Relaxed structures: P6/mmm SrAg5(0001) on R-3m PdCoO2(0001)

1 cell of SrAg5(0001) on 4 of PdCoO2(0001), with [2-1-10] along [1-210]; the film is strained by −1.1% and −1.1% in the plane and +1.1% along its normal. The learned potential PET-MAD placed the film on the substrate, for up to three pairs of terminations. DFT then relaxed up to 6 Å on each side of the interface, with the rest of the substrate held and the rest of the film rigid, and the same atoms of each slab alone.

The interface (15 Ag, 8 Co, 16 O, 8 Pd and 3 Sr atoms), relaxed in r2SCAN+rVV10:
50
Lattice="5.634 0 0 -2.817 4.8792 0 0 0 38.4" pbc="T T F"
Pd 0.01 0.014 7.559
Pd 2.827 0.014 7.559
Pd -1.399 2.454 7.559
Pd 1.418 2.454 7.559
O 2.815 0.003 9.623
O 5.632 0.003 9.623
O 1.406 2.442 9.623
O 4.223 2.442 9.623
Co 1.405 0.815 10.562
Co 4.223 0.815 10.562
Co -0.003 3.255 10.562
Co 2.814 3.255 10.562
O -0.002 1.629 11.517
O 2.815 1.629 11.517
O -1.411 4.068 11.517
O 1.406 4.068 11.517
Pd -0.002 1.625 13.506
Pd 2.815 1.626 13.509
Pd -1.412 4.066 13.506
Pd 1.407 4.066 13.506
O -0.003 1.621 15.496
O 2.814 1.625 15.502
O -1.415 4.066 15.496
O 1.408 4.066 15.496
Co 4.224 2.439 16.45
Co 2.814 4.878 16.448
Co 1.403 2.439 16.45
Co -0.003 4.875 16.45
O -0.004 3.251 17.406
O 1.401 0.809 17.457
O 4.228 0.808 17.455
O 2.814 3.257 17.457
Sr 2.822 1.623 19.27
Ag 0.001 0 19.418
Ag 0.013 3.246 19.542
Ag 0.004 1.613 21.738
Ag -1.416 4.074 21.736
Ag 1.424 4.073 21.737
Sr 2.823 1.628 24.022
Ag -0.003 3.259 24.025
Ag -2.804 4.876 24.043
Ag 0.007 1.627 26.341
Ag -1.401 4.069 26.341
Ag 1.414 4.068 26.342
Ag 0.011 0.004 28.619
Ag 0.007 3.259 28.618
Sr 2.828 1.63 28.735
Ag 0.002 1.631 30.895
Ag -1.408 4.07 30.897
Ag 1.408 4.072 30.895

The strained slab of P6/mmm SrAg5(0001) alone (15 Ag and 3 Sr atoms), relaxed in r2SCAN+rVV10:
18
Lattice="5.634 0 0 -2.817 4.8792 0 0 0 25.6" pbc="T T F"
Ag 0.012 0.002 7.058
Ag 0.006 3.256 7.058
Sr 2.826 1.63 7.303
Ag 0.008 1.629 9.385
Ag -1.4 4.069 9.379
Ag 1.417 4.068 9.385
Sr 2.826 1.628 11.723
Ag -0.005 3.263 11.675
Ag -2.794 4.872 11.675
Ag 0.01 1.626 13.984
Ag -1.398 4.068 13.984
Ag 1.417 4.068 13.985
Ag 0.014 0.004 16.262
Ag 0.01 3.258 16.262
Sr 2.83 1.63 16.379
Ag 0.005 1.63 18.538
Ag -1.405 4.07 18.54
Ag 1.411 4.071 18.538

The interface (15 Ag, 8 Co, 16 O, 8 Pd and 3 Sr atoms), relaxed in r2SCAN+rVV10:
50
Lattice="5.634 0 0 -2.817 4.8792 0 0 0 38.4" pbc="T T F"
O 1.409 0.821 7.404
O 4.226 0.821 7.404
O 0.001 3.26 7.404
O 2.818 3.26 7.404
Co 0 1.634 8.27
Co 2.817 1.634 8.27
Co -1.409 4.073 8.27
Co 1.409 4.073 8.27
O 0.002 0.007 9.257
O 2.819 0.007 9.257
O -1.407 2.447 9.257
O 1.41 2.447 9.257
Pd 0.003 0.003 11.22
Pd 2.82 0.003 11.22
Pd -1.406 2.442 11.22
Pd 1.411 2.442 11.22
O 2.82 0.001 13.214
O -1.41 2.443 13.213
O 1.417 2.443 13.213
O -2.813 4.874 13.213
Co 1.416 0.811 14.173
Co 4.223 0.811 14.174
Co 0.003 3.259 14.174
Co 2.82 3.254 14.187
O 0.002 1.628 15.078
O 2.821 1.626 15.146
O -1.404 4.066 15.146
O 1.411 4.067 15.149
Pd 0.012 1.617 17.163
Pd 2.828 1.621 17.302
Pd -1.396 4.06 17.301
Pd 1.415 4.062 17.302
Ag 2.819 3.256 19.516
Ag 0.009 4.878 19.516
Sr 0.004 1.63 19.799
Ag 2.822 1.628 21.837
Ag -1.404 4.068 21.837
Ag 1.413 4.068 21.831
Sr 0.005 1.629 24.122
Ag 2.801 3.267 24.129
Ag 0.025 4.87 24.13
Ag 2.822 1.628 26.435
Ag -1.406 4.07 26.436
Ag 1.414 4.07 26.435
Ag 2.826 0.006 28.713
Ag 2.821 3.26 28.713
Sr 0.008 1.631 28.83
Ag 2.817 1.633 30.989
Ag -1.411 4.073 30.989
Ag 1.407 4.072 30.991

The interface (15 Ag, 8 Co, 16 O, 8 Pd and 3 Sr atoms), relaxed in r2SCAN+rVV10:
50
Lattice="5.634 0 0 -2.817 4.8792 0 0 0 38.4" pbc="T T F"
O 1.409 0.821 7.452
O 4.226 0.821 7.452
O 0.001 3.26 7.452
O 2.818 3.26 7.452
Co 0 1.634 8.318
Co 2.817 1.634 8.318
Co -1.409 4.073 8.318
Co 1.409 4.073 8.318
O 0.002 0.007 9.305
O 2.819 0.007 9.305
O -1.407 2.447 9.305
O 1.41 2.447 9.305
Pd 0.003 0.003 11.268
Pd 2.82 0.003 11.268
Pd -1.406 2.442 11.268
Pd 1.411 2.442 11.268
O 0.002 0 13.26
O 2.82 0 13.261
O -1.406 2.44 13.262
O 1.411 2.441 13.26
Co 1.41 0.814 14.22
Co 4.228 0.814 14.224
Co 0.002 3.253 14.224
Co 2.82 3.253 14.224
O 0.006 1.624 15.176
O 2.815 1.625 15.176
O -1.407 4.071 15.176
O 1.411 4.066 15.178
Pd 1.416 4.063 17.246
Pd 0.023 1.615 17.278
Pd 2.814 1.615 17.275
Pd -1.399 4.076 17.275
Ag 4.229 0.802 19.481
Ag 0.012 3.258 19.481
Ag 2.813 3.256 19.475
Sr 1.413 0.811 21.275
Ag -1.407 2.441 21.757
Ag 1.418 4.06 21.77
Ag 4.233 0.812 24.025
Ag 0.006 3.248 24.026
Ag 2.826 3.25 24.031
Sr 1.415 0.811 26.318
Ag -1.402 2.437 26.318
Ag 1.415 4.063 26.318
Ag 4.23 0.808 28.623
Ag 0.005 3.25 28.621
Ag 2.825 3.25 28.619
Sr 1.415 0.815 30.707
Ag -1.404 2.442 30.953
Ag 1.413 4.068 30.954

The strained slab of P6/mmm SrAg5(0001) alone (15 Ag and 3 Sr atoms), relaxed in r2SCAN+rVV10:
18
Lattice="5.634 0 0 -2.817 4.8792 0 0 0 25.6" pbc="T T F"
Ag 4.23 0.811 7.059
Ag 0.005 3.251 7.059
Ag 2.822 3.251 7.055
Sr 1.414 0.811 9.16
Ag 4.218 2.445 9.326
Ag 1.427 4.056 9.326
Ag 4.232 0.81 11.598
Ag 0.006 3.25 11.598
Ag 2.824 3.25 11.608
Sr 1.417 0.81 13.903
Ag -1.401 2.436 13.903
Ag 1.416 4.062 13.903
Ag 4.231 0.808 16.208
Ag 0.007 3.249 16.206
Ag 2.827 3.249 16.205
Sr 1.416 0.815 18.293
Ag -1.403 2.442 18.538
Ag 1.415 4.067 18.539
